Relaxed surfaces of MnCo3B4 (Pm)

Miller indices refer to the conventional cell with roughly a = 5.3 Å, b = 3.0 Å, c = 4.0 Å, beta = 90.2°. A slab's termination, or an adsorbate's site, needn't be the most stable one. Unless it was free, the lattice is the bulk crystal's, which may come from another functional.

A (210) slab (20 B, 15 Co and 5 Mn atoms, net moment 18 μB), relaxed in r2SCAN with the first 20 atoms held:
40
Lattice="3.9364 0 0 -0.0855 8.0032 0 0 0 23.0102" pbc="T T F"
B 2.463 0.114 5.928
B 3.374 4.161 5.996
Co 2.455 2.251 6.207
Co 3.392 6.249 6.229
B 1.438 6.722 6.39
Mn 0.489 0.598 6.452
B 0.469 2.803 6.516
Co 1.426 4.617 6.515
B 3.418 1.898 7.908
B 2.33 5.862 7.88
Co 2.347 7.962 8.036
Co 3.4 3.994 8.061
Co 1.417 2.359 8.458
Mn 0.396 6.379 8.479
B 1.444 4.479 8.594
B 0.42 0.541 8.665
B 2.367 3.595 9.86
B 3.299 7.645 9.915
Co 3.388 1.757 10.045
Co 2.331 5.75 10.035
Co 1.413 0.096 10.456
Mn 0.407 4.124 10.466
B 1.446 2.212 10.578
B 0.327 6.294 10.652
B 2.373 1.323 11.854
B 3.296 5.397 11.898
Co 2.359 3.471 12.001
Co 3.317 7.501 12.074
Mn 0.41 1.891 12.427
Co 1.336 5.859 12.392
B 0.345 4.037 12.638
B 1.369 7.967 12.608
Co 2.323 1.283 13.997
B 3.293 3.175 14.022
Co 3.309 5.283 13.955
B 2.217 7.074 13.953
Co 1.329 3.631 14.309
B 1.332 5.671 14.475
B 0.377 1.843 14.557
Mn 0.268 7.693 14.596

A (210) slab (20 B, 15 Co and 5 Mn atoms, net moment 18 μB), relaxed in r2SCAN with the first 20 atoms held:
40
Lattice="3.9364 0 0 -0.0855 8.0032 0 0 0 23.0102" pbc="T T F"
Mn 0.254 7.703 5.931
B 0.36 1.848 5.955
B 1.317 5.683 6.037
Co 1.312 3.638 6.193
Co 2.308 1.291 6.519
B 3.276 3.183 6.485
Co 3.296 5.292 6.557
B 2.203 7.086 6.565
B 0.334 4.044 7.868
B 1.361 7.979 7.917
Mn 0.397 1.901 8.084
Co 1.327 5.874 8.119
Co 2.331 3.498 8.49
Co 3.302 7.509 8.481
B 3.299 5.394 8.61
B 2.367 1.344 8.665
B 1.444 2.228 9.931
B 0.335 6.292 9.86
Mn 0.396 4.128 10.046
Co 1.417 0.107 10.067
Co 3.375 1.776 10.484
Co 2.342 5.763 10.518
B 2.349 3.611 10.639
B 3.305 7.659 10.572
B 0.438 0.553 11.832
B 1.425 4.471 11.918
Co 1.404 2.365 12.07
Mn 0.385 6.395 12.055
Co 3.385 3.995 12.447
Co 2.352 7.97 12.472
B 3.413 1.897 12.603
B 2.321 5.861 12.645
B 0.461 2.801 14.009
Co 1.418 4.613 13.996
Mn 0.484 0.598 14.059
B 1.433 6.724 14.127
Co 2.452 2.251 14.299
Co 3.385 6.248 14.292
B 3.362 4.155 14.52
B 2.458 0.117 14.586

A (210) slab with H2O added as an adsorbate (40 B, 30 Co, 2 H, 10 Mn and 1 O atoms, net moment 36 μB), relaxed in r2SCAN with the first 40 atoms held:
83
Lattice="7.8728 0 0 -0.0855 8.0032 0 0 0 23.0102" pbc="T T F"
B 2.463 0.114 5.928
B 6.4 0.114 5.928
B 3.374 4.161 5.996
B 7.31 4.161 5.996
Co 2.455 2.251 6.207
Co 6.392 2.251 6.207
Co 3.392 6.249 6.229
Co 7.328 6.249 6.229
B 1.438 6.722 6.39
B 5.374 6.722 6.39
Mn 0.489 0.598 6.452
Mn 4.426 0.598 6.452
B 0.469 2.803 6.516
B 4.405 2.803 6.516
Co 1.426 4.617 6.515
Co 5.363 4.617 6.515
B 3.418 1.898 7.908
B 7.355 1.898 7.908
B 2.33 5.862 7.88
B 6.266 5.862 7.88
Co 2.347 7.962 8.036
Co 6.284 7.962 8.036
Co 3.4 3.994 8.061
Co 7.336 3.994 8.061
Co 1.417 2.359 8.458
Co 5.353 2.359 8.458
Mn 0.396 6.379 8.479
Mn 4.332 6.379 8.479
B 1.444 4.479 8.594
B 5.38 4.479 8.594
B 0.42 0.541 8.665
B 4.356 0.541 8.665
B 2.367 3.595 9.86
B 6.303 3.595 9.86
B 3.299 7.645 9.915
B 7.235 7.645 9.915
Co 3.388 1.757 10.045
Co 7.324 1.757 10.045
Co 2.331 5.75 10.035
Co 6.267 5.75 10.035
Co 1.41 0.1 10.459
Co 5.352 0.092 10.458
Mn 0.405 4.124 10.464
Mn 4.344 4.124 10.463
B 1.45 2.213 10.576
B 5.378 2.21 10.578
B 0.326 6.294 10.653
B 4.263 6.294 10.651
B 2.388 1.324 11.854
B 6.295 1.319 11.854
B 3.297 5.395 11.896
B 7.232 5.394 11.899
Co 2.35 3.476 12.001
Co 6.303 3.462 11.999
Co 3.311 7.487 12.086
Co 7.26 7.509 12.075
Mn 0.408 1.884 12.426
Mn 4.345 1.897 12.428
Co 1.329 5.854 12.4
Co 5.279 5.859 12.388
B 0.346 4.039 12.64
B 4.281 4.034 12.63
B 1.38 7.967 12.603
B 5.285 7.97 12.628
Co 3.311 5.278 13.949
B 2.224 7.073 13.945
B 6.147 7.076 13.948
Co 2.319 1.291 13.995
Co 6.268 1.29 13.988
B 3.294 3.177 14.011
B 7.233 3.177 14.036
Co 7.244 5.283 13.958
Co 1.33 3.638 14.31
Co 5.268 3.63 14.303
B 4.319 1.847 14.54
B 1.336 5.684 14.489
B 5.269 5.661 14.458
B 0.386 1.847 14.57
Mn 0.268 7.697 14.564
Mn 4.214 7.7 14.662
O 3.732 7.476 16.748
H 3.236 6.646 16.775
H 3.177 0.171 16.939

A (210) slab with H2O added as an adsorbate (40 B, 30 Co, 2 H, 10 Mn and 1 O atoms, net moment 36 μB), relaxed in r2SCAN with the first 40 atoms held:
83
Lattice="7.8728 0 0 -0.0855 8.0032 0 0 0 23.0102" pbc="T T F"
Mn 0.254 7.703 5.931
Mn 4.19 7.703 5.931
B 0.36 1.848 5.955
B 4.296 1.848 5.955
B 1.317 5.683 6.037
B 5.254 5.683 6.037
Co 1.312 3.638 6.193
Co 5.248 3.638 6.193
Co 2.308 1.291 6.519
Co 6.244 1.291 6.519
B 3.276 3.183 6.485
B 7.212 3.183 6.485
Co 3.296 5.292 6.557
Co 7.232 5.292 6.557
B 2.203 7.086 6.565
B 6.14 7.086 6.565
B 0.334 4.044 7.868
B 4.27 4.044 7.868
B 1.361 7.979 7.917
B 5.298 7.979 7.917
Mn 0.397 1.901 8.084
Mn 4.333 1.901 8.084
Co 1.327 5.874 8.119
Co 5.264 5.874 8.119
Co 2.331 3.498 8.49
Co 6.267 3.498 8.49
Co 3.302 7.509 8.481
Co 7.239 7.509 8.481
B 3.299 5.394 8.61
B 7.235 5.394 8.61
B 2.367 1.344 8.665
B 6.303 1.344 8.665
B 1.444 2.228 9.931
B 5.38 2.228 9.931
B 0.335 6.292 9.86
B 4.271 6.292 9.86
Mn 0.396 4.128 10.046
Mn 4.332 4.128 10.046
Co 1.417 0.107 10.067
Co 5.353 0.107 10.067
Co 3.373 1.773 10.471
Co 7.311 1.774 10.47
Co 2.337 5.768 10.529
B 2.357 3.616 10.636
B 6.28 3.613 10.635
Co 6.281 5.766 10.551
B 3.305 7.653 10.583
B 7.239 7.662 10.573
B 4.359 0.541 11.833
B 0.435 0.566 11.826
B 1.451 4.482 11.934
B 5.342 4.463 11.923
Co 1.384 2.388 12.042
Co 5.342 2.361 12.042
Mn 0.407 6.406 12.073
Mn 4.302 6.395 12.1
Co 2.395 0.037 12.442
Co 3.384 3.97 12.431
Co 7.329 4.019 12.409
Co 6.289 7.961 12.494
B 3.42 1.898 12.578
B 7.344 1.908 12.584
B 6.251 5.844 12.664
B 2.362 5.865 12.709
Mn 4.406 0.575 14.047
B 0.442 2.77 14.014
B 4.385 2.756 14.016
Co 1.411 4.567 13.996
Co 5.355 4.554 13.98
Mn 0.467 0.567 14.075
B 1.458 6.702 14.1
B 5.357 6.688 14.125
Co 2.428 2.192 14.259
Co 6.369 2.191 14.275
Co 7.321 6.21 14.293
B 3.343 4.095 14.502
B 7.283 4.112 14.516
Co 3.398 6.175 14.473
B 2.453 0.096 14.575
B 6.375 0.078 14.616
O 3.737 6.229 16.601
H 4.427 5.567 16.738
H 4.164 7.078 16.772

A (210) slab with NH3 added as an adsorbate (40 B, 30 Co, 3 H, 10 Mn and 1 N atoms, net moment 35.9 μB), relaxed in r2SCAN with the first 40 atoms held:
84
Lattice="7.8728 0 0 -0.0855 8.0032 0 0 0 23.0102" pbc="T T F"
B 2.463 0.114 5.928
B 6.4 0.114 5.928
B 3.374 4.161 5.996
B 7.31 4.161 5.996
Co 2.455 2.251 6.207
Co 6.392 2.251 6.207
Co 3.392 6.249 6.229
Co 7.328 6.249 6.229
B 1.438 6.722 6.39
B 5.374 6.722 6.39
Mn 0.489 0.598 6.452
Mn 4.426 0.598 6.452
B 0.469 2.803 6.516
B 4.405 2.803 6.516
Co 1.426 4.617 6.515
Co 5.363 4.617 6.515
B 3.418 1.898 7.908
B 7.355 1.898 7.908
B 2.33 5.862 7.88
B 6.266 5.862 7.88
Co 2.347 7.962 8.036
Co 6.284 7.962 8.036
Co 3.4 3.994 8.061
Co 7.336 3.994 8.061
Co 1.417 2.359 8.458
Co 5.353 2.359 8.458
Mn 0.396 6.379 8.479
Mn 4.332 6.379 8.479
B 1.444 4.479 8.594
B 5.38 4.479 8.594
B 0.42 0.541 8.665
B 4.356 0.541 8.665
B 2.367 3.595 9.86
B 6.303 3.595 9.86
B 3.299 7.645 9.915
B 7.235 7.645 9.915
Co 3.388 1.757 10.045
Co 7.324 1.757 10.045
Co 2.331 5.75 10.035
Co 6.267 5.75 10.035
Co 1.411 0.101 10.459
Co 5.353 0.091 10.458
Mn 0.405 4.124 10.464
Mn 4.344 4.125 10.463
B 1.451 2.212 10.575
B 5.376 2.21 10.578
B 0.326 6.293 10.653
B 4.264 6.293 10.65
B 2.391 1.324 11.854
B 6.291 1.319 11.852
B 3.296 5.393 11.896
B 7.229 5.393 11.9
Co 2.346 3.477 11.999
Co 6.303 3.46 11.999
Co 3.307 7.48 12.089
Co 7.262 7.51 12.074
Mn 0.407 1.883 12.426
Mn 4.344 1.897 12.429
Co 1.325 5.852 12.405
Co 5.279 5.858 12.388
B 0.343 4.039 12.64
B 4.281 4.031 12.628
B 1.383 7.965 12.603
B 5.284 7.972 12.628
Co 3.308 5.273 13.945
Co 2.315 1.293 13.996
Co 6.274 1.294 13.986
B 3.293 3.176 14.012
B 7.232 3.18 14.039
Co 7.241 5.286 13.963
B 2.228 7.074 13.955
B 6.146 7.08 13.95
Co 1.328 3.64 14.308
Co 5.266 3.63 14.302
B 4.322 1.843 14.536
B 1.331 5.684 14.491
B 5.265 5.66 14.452
B 0.384 1.85 14.575
Mn 0.271 7.7 14.552
Mn 4.212 7.7 14.643
N 3.937 7.498 16.736
H 3.43 6.636 16.908
H 3.482 0.271 17.099
H 4.819 7.457 17.234

A (210) slab with NH3 added as an adsorbate (40 B, 30 Co, 3 H, 10 Mn and 1 N atoms, net moment 35.7 μB), relaxed in r2SCAN with the first 40 atoms held:
84
Lattice="7.8728 0 0 -0.0855 8.0032 0 0 0 23.0102" pbc="T T F"
Mn 0.254 7.703 5.931
Mn 4.19 7.703 5.931
B 0.36 1.848 5.955
B 4.296 1.848 5.955
B 1.317 5.683 6.037
B 5.254 5.683 6.037
Co 1.312 3.638 6.193
Co 5.248 3.638 6.193
Co 2.308 1.291 6.519
Co 6.244 1.291 6.519
B 3.276 3.183 6.485
B 7.212 3.183 6.485
Co 3.296 5.292 6.557
Co 7.232 5.292 6.557
B 2.203 7.086 6.565
B 6.14 7.086 6.565
B 0.334 4.044 7.868
B 4.27 4.044 7.868
B 1.361 7.979 7.917
B 5.298 7.979 7.917
Mn 0.397 1.901 8.084
Mn 4.333 1.901 8.084
Co 1.327 5.874 8.119
Co 5.264 5.874 8.119
Co 2.331 3.498 8.49
Co 6.267 3.498 8.49
Co 3.302 7.509 8.481
Co 7.239 7.509 8.481
B 3.299 5.394 8.61
B 7.235 5.394 8.61
B 2.367 1.344 8.665
B 6.303 1.344 8.665
B 1.444 2.228 9.931
B 5.38 2.228 9.931
B 0.335 6.292 9.86
B 4.271 6.292 9.86
Mn 0.396 4.128 10.046
Mn 4.332 4.128 10.046
Co 1.417 0.107 10.067
Co 5.353 0.107 10.067
Co 3.372 1.769 10.468
Co 7.312 1.773 10.469
Co 2.334 5.768 10.526
B 2.359 3.615 10.635
B 6.28 3.615 10.634
Co 6.283 5.77 10.551
B 3.305 7.65 10.584
B 7.24 7.663 10.572
B 4.355 0.538 11.835
B 0.436 0.566 11.827
B 1.456 4.482 11.932
B 5.341 4.463 11.922
Co 1.383 2.389 12.04
Co 5.341 2.362 12.032
Mn 0.409 6.404 12.076
Mn 4.306 6.394 12.098
Co 2.393 0.038 12.443
Co 3.384 3.965 12.435
Co 7.332 4.016 12.408
Co 6.292 7.955 12.503
B 3.422 1.898 12.576
B 7.343 1.909 12.582
B 6.248 5.837 12.669
B 2.376 5.858 12.717
Mn 4.407 0.578 14.048
B 4.382 2.749 14.021
B 0.437 2.761 14.017
Co 5.357 4.544 13.984
Co 1.404 4.56 13.996
Mn 0.465 0.559 14.078
B 1.461 6.693 14.097
B 5.339 6.672 14.151
Co 2.422 2.186 14.259
Co 6.365 2.174 14.273
Co 7.315 6.209 14.293
B 3.34 4.091 14.495
B 7.283 4.106 14.516
Co 3.399 6.159 14.5
B 2.456 0.087 14.564
B 6.374 0.063 14.623
N 3.611 6.194 16.527
H 4.394 5.612 16.802
H 3.775 7.134 16.869
H 2.772 5.831 16.965
